Relaxed surfaces of OsSi (P213)

Miller indices refer to the conventional cell with roughly a = 4.7 Å. A slab's termination, or an adsorbate's site, needn't be the most stable one. Unless it was free, the lattice is the bulk crystal's, which may come from another functional.

A (302) slab (32 Os and 32 Si atoms), relaxed in r2SCAN:
64
Lattice="4.7578 0 0 0 17.1544 0 0 0 24.7458" pbc="T T F"
Si 1.876 0.642 7.306
Si 2.827 3.299 7.425
Os 4.207 1.405 7.807
Os 2.871 5.688 7.966
Os 1.783 8.495 8.041
Os 0.493 3.987 8.077
Si 0.442 6.454 8.144
Si 4.264 9.408 8.157
Si 1.932 10.953 8.342
Si 2.889 13.892 8.506
Os 4.151 11.88 8.866
Os 2.891 16.236 8.999
Os 0.564 14.477 9.236
Si 0.461 16.878 9.334
Os 1.815 1.774 9.458
Si 4.337 2.592 9.824
Si 1.962 4.469 9.874
Si 2.78 7.242 9.862
Os 2.947 9.634 10.232
Os 4.243 5.375 10.308
Os 1.806 12.21 10.465
Os 0.593 8.008 10.578
Si 0.397 10.377 10.824
Si 4.351 13.147 10.888
Si 1.98 15.127 11.058
Si 2.798 0.713 11.326
Os 4.262 15.998 11.506
Os 2.973 3.16 11.684
Os 1.843 5.784 11.908
Os 0.574 1.501 12.045
Si 0.431 3.925 12.319
Si 4.372 6.696 12.328
Si 1.993 8.479 12.418
Si 2.81 11.25 12.427
Os 2.953 13.674 12.701
Os 4.222 9.391 12.838
Os 0.594 12.015 13.062
Os 1.883 16.331 13.239
Si 0.419 14.462 13.42
Si 4.359 0.048 13.688
Si 1.972 2.028 13.858
Si 2.776 4.798 13.921
Os 2.972 7.167 14.168
Os 4.185 2.965 14.281
Os 1.864 9.8 14.438
Os 0.568 5.541 14.513
Si 0.401 7.933 14.884
Si 4.341 10.706 14.872
Si 1.958 12.583 14.922
Os 4.194 13.401 15.287
Si 2.84 15.451 15.412
Os 2.943 0.698 15.51
Os 0.513 16.093 15.747
Os 1.772 3.295 15.88
Si 0.51 1.283 16.24
Si 4.31 4.222 16.404
Si 1.885 5.767 16.589
Si 2.821 8.721 16.602
Os 4.162 6.68 16.705
Os 2.872 11.189 16.669
Os 0.492 9.487 16.78
Os 1.828 13.77 16.939
Si 0.448 11.876 17.321
Si 4.255 14.533 17.44

A (211) slab (24 Os and 24 Si atoms), relaxed in r2SCAN with the first 16 atoms held:
48
Lattice="6.7285 0 0 0 8.2407 0 0 0 25.2108" pbc="T T F"
Si 3.94 1.608 11.075
Os 5.897 7.894 11.223
Os 1.682 1.042 11.714
Si 1.682 3.415 11.714
Os 0 5.147 11.724
Si 4.471 4.355 12.046
Si 3.364 7.102 12.02
Os 5.878 2.4 12.194
Si 0.576 7.102 13.017
Os 2.533 5.147 13.165
Si 5.046 0.668 13.656
Os 3.364 2.4 13.667
Os 5.046 6.535 13.656
Si 1.107 1.608 13.988
Si 0 4.355 13.962
Os 2.514 7.894 14.136
Si 3.965 6.822 7.484
Os 5.765 5.259 7.751
Si 1.462 0.638 7.929
Os 1.647 6.53 7.94
Os 6.603 2.403 7.959
Si 3.577 4.388 8.03
Si 4.479 1.508 8.089
Si 1.182 4.251 8.266
Os 5.947 7.873 8.353
Os 2.625 2.397 9.14
Os 5.118 3.705 9.812
Os 3.385 7.887 9.805
Si 5.039 6.087 9.86
Si 0.018 1.618 10.09
Si 1.126 7.005 10.174
Os 2.576 5.085 10.252
Si 3.989 4.439 14.997
Os 5.905 2.389 15.13
Os 1.673 3.726 15.478
Os 6.725 7.917 15.485
Si 1.661 6.114 15.571
Si 3.318 1.512 15.799
Si 4.481 7.042 16.11
Os 6.035 5.124 16.206
Os 2.385 7.903 17.035
Si 0.513 1.535 17.117
Os 3.271 5.202 17.191
Os 4.972 0.95 17.387
Si 4.856 3.353 17.544
Si 1.111 4.324 17.744
Os 2.565 2.384 17.773
Si 6.687 7.29 17.792

A (320) slab (32 Os and 32 Si atoms), relaxed in r2SCAN:
64
Lattice="4.7578 0 0 0 17.1544 0 0 0 25.8221" pbc="T T F"
Si 2.866 2.068 7.583
Si 1.84 6.223 7.576
Os 0.419 2.54 8.202
Os 4.191 6.753 8.316
Si 2.848 8.693 8.604
Os 1.904 0.191 8.667
Os 2.877 4.208 8.7
Si 1.852 12.741 8.767
Si 4.293 0.441 9.022
Si 0.444 4.647 9.302
Os 0.534 9.037 9.489
Os 4.174 13.366 9.481
Si 2.835 15.33 9.58
Os 2.862 10.751 9.868
Os 1.817 6.536 9.983
Si 1.98 2.193 10.052
Si 0.406 11.23 10.441
Si 4.342 7.14 10.621
Os 0.637 15.742 10.704
Os 4.206 2.877 10.834
Os 1.756 13.131 11.145
Os 3.014 0.201 11.169
Si 2.805 4.715 11.233
Si 1.997 8.763 11.328
Si 4.3 13.802 11.756
Si 0.464 0.61 12.024
Os 0.619 5.143 12.148
Os 4.217 9.413 12.082
Si 2.8 11.29 12.357
Os 1.829 2.517 12.465
Os 2.996 6.797 12.52
Si 2.003 15.302 12.581
Si 4.382 3.172 13.241
Os 0.618 11.677 13.302
Os 4.208 15.957 13.357
Si 0.422 7.184 13.465
Os 1.839 9.061 13.74
Os 2.998 13.331 13.674
Si 2.843 0.71 13.798
Si 1.921 4.671 14.067
Si 4.376 9.711 14.495
Si 0.426 13.759 14.589
Os 0.635 1.118 14.653
Os 4.135 5.342 14.677
Os 1.827 15.597 14.988
Os 3.016 2.732 15.118
Si 1.963 11.334 15.201
Si 2.785 7.244 15.381
Os 4.195 11.938 15.839
Si 4.359 16.281 15.771
Os 0.483 7.723 15.954
Si 0.456 3.144 16.242
Os 1.795 5.108 16.342
Os 2.913 9.437 16.333
Si 2.822 13.827 16.52
Si 1.914 0.879 16.8
Si 4.231 5.733 17.055
Os 0.498 14.266 17.122
Os 4.283 1.128 17.155
Si 0.469 9.781 17.218
Os 1.812 11.72 17.506
Os 2.798 15.934 17.62
Si 4.219 12.251 18.246
Si 0.487 16.406 18.239

A (311) slab (32 Os and 32 Si atoms), relaxed in r2SCAN with the first 25 atoms held:
64
Lattice="6.7285 0 0 3.3642 11.1579 0 0 0 25.4034" pbc="T T F"
Si 8.411 7.928 10.55
Os 2.533 1.265 10.846
Os 5.878 6.844 10.846
Os 6.728 9.631 10.862
Si 7.304 3.217 11.041
Si 4.471 8.796 11.041
Si 6.728 0.347 11.494
Os 5.046 2.547 11.571
Si 5.046 4.885 11.984
Os 2.514 3.801 12.28
Os 3.364 6.588 12.296
Os 9.261 9.38 12.28
Si 3.94 0.174 12.475
Si 7.835 5.753 12.475
Si 6.728 8.462 12.928
Os 5.046 10.662 13.006
Si 1.682 1.842 13.419
Os 5.878 0.758 13.715
Os 6.728 3.545 13.731
Os 5.897 6.337 13.715
Si 4.471 2.709 13.91
Si 3.94 8.288 13.91
Si 3.364 5.419 14.363
Os 8.411 7.619 14.44
Si 8.411 9.957 14.853
Si 3.201 9.499 7.267
Os 5.101 0.301 7.462
Si 4.886 2.721 7.716
Si 1.149 3.645 8.106
Os 3.288 4.607 8.081
Si 7.38 9.306 8.144
Os 2.695 1.799 8.234
Os 2.343 7.432 8.24
Si 6.739 6.606 8.521
Os 5.088 8.609 8.686
Si 5.004 10.959 8.902
Os 5.969 4.34 9.291
Si 4.105 6.328 9.382
Os 6.785 1.543 9.458
Os 9.337 9.968 9.581
Si 4.489 0.704 9.658
Si 3.401 3.4 10.027
Os 8.387 5.584 10.164
Os 3.355 0.526 15.112
Os 5.898 8.901 15.072
Os 2.547 3.267 15.168
Si 7.349 5.365 15.373
Si 4.4 10.812 15.363
Si 6.707 2.366 15.712
Os 5.053 4.559 15.757
Si 5.012 6.92 16.279
Os 3.401 8.719 16.444
Os 2.655 5.767 16.648
Os 5.737 0.339 16.654
Si 3.856 2.114 17.007
Si 7.994 7.77 16.954
Os 1.579 1.44 17.201
Si 6.786 10.63 17.294
Si 1.512 3.845 17.719
Os 6.681 5.774 17.671
Os 5.914 2.9 17.786
Os 5.882 8.499 17.839
Si 4.27 10.347 17.976
Si 4.481 4.846 18.081

A (310) slab (28 Os and 28 Si atoms), relaxed in r2SCAN:
56
Lattice="4.7578 0 0 0 15.0454 0 0 0 26.1789" pbc="T T F"
Si 2.847 0.744 7.604
Os 1.927 13.692 8.212
Os 0.405 0.996 8.353
Si 4.273 13.78 8.507
Si 1.797 4.776 8.564
Si 2.864 11.491 8.844
Os 2.855 2.584 9.165
Os 4.138 5.193 9.409
Os 1.926 9.369 9.53
Os 0.463 11.77 9.725
Si 0.405 2.876 9.851
Si 2.848 7.15 9.886
Si 1.977 0.293 10.035
Si 4.304 9.494 9.98
Os 2.976 13.175 10.698
Os 4.195 0.781 10.954
Os 1.742 4.573 10.962
Os 0.641 7.221 11.083
Si 2.013 10.872 11.404
Si 0.462 13.329 11.564
Si 2.785 2.488 11.707
Si 4.285 5.073 11.716
Os 3.008 8.645 11.95
Os 4.212 11.268 12.381
Os 1.818 0.039 12.469
Os 0.608 2.643 12.713
Si 1.98 6.318 12.817
Si 0.467 8.836 12.868
Si 2.846 12.98 13.311
Si 4.359 0.453 13.362
Os 2.987 4.127 13.465
Os 4.197 6.732 13.71
Os 1.833 10.548 13.798
Os 0.629 13.171 14.229
Si 1.906 1.698 14.463
Si 0.406 4.282 14.471
Si 2.841 8.487 14.615
Si 4.391 10.944 14.775
Os 3.02 14.594 15.096
Os 4.121 2.197 15.217
Os 1.816 5.989 15.225
Os 0.597 8.641 15.481
Si 4.356 6.478 16.144
Si 1.925 12.321 16.199
Si 2.784 3.895 16.328
Si 0.469 14.666 16.292
Os 2.841 10.046 16.454
Os 4.305 12.447 16.649
Os 1.759 1.577 16.77
Os 0.476 4.186 17.014
Si 0.485 10.324 17.335
Si 4.176 1.995 17.615
Si 1.895 8.035 17.672
Os 2.784 5.775 17.826
Os 4.306 8.123 17.967
Si 0.468 6.026 18.575

A (301) slab (28 Os and 28 Si atoms), relaxed in r2SCAN with the first 22 atoms held:
56
Lattice="4.7578 0 0 0 15.0454 0 0 0 24.6827" pbc="T T F"
Os 1.778 7.514 10.342
Os 4.156 11.292 10.334
Si 4.351 8.532 10.477
Os 2.98 4.886 10.706
Si 2.786 2.494 10.971
Si 0.407 5.781 11.209
Os 0.601 3.389 11.475
Si 1.972 14.788 11.704
Os 4.156 0.761 11.838
Os 1.778 12.028 11.847
Si 4.351 13.046 11.981
Os 2.98 9.399 12.21
Si 2.786 7.008 12.476
Si 0.407 10.294 12.713
Os 0.601 7.903 12.979
Si 1.972 4.256 13.208
Os 4.156 5.274 13.343
Os 1.778 1.496 13.351
Si 4.351 2.514 13.486
Os 2.98 13.913 13.715
Si 2.786 11.521 13.98
Si 0.407 14.808 14.218
Si 2.048 1.334 7.248
Si 4 14.553 7.303
Os 1.611 13.838 7.446
Os 4.4 1.945 7.578
Si 2.836 8.57 8.005
Os 2.796 11.046 7.969
Si 0.38 11.784 8.018
Os 0.476 9.357 8.487
Si 1.891 5.711 8.614
Si 4.315 4.193 8.712
Os 1.831 3.19 8.826
Os 4.137 6.724 8.855
Os 2.88 0.372 9.351
Si 2.692 12.993 9.452
Si 0.449 1.307 9.689
Os 0.545 13.949 10.025
Si 1.924 10.312 10.14
Os 0.571 12.402 14.418
Si 1.956 8.837 14.683
Os 1.808 6.044 14.754
Os 4.164 9.825 14.842
Si 4.291 7.008 14.99
Os 2.902 3.459 15.241
Si 2.794 1.02 15.703
Os 0.458 1.779 15.704
Si 0.448 4.208 15.891
Os 1.752 10.591 16.303
Si 1.888 13.15 16.349
Os 4.15 14.09 16.27
Si 4.289 11.625 16.556
Os 2.896 7.945 16.651
Si 2.842 5.477 16.929
Os 0.452 6.302 17.093
Si 0.48 8.758 17.147
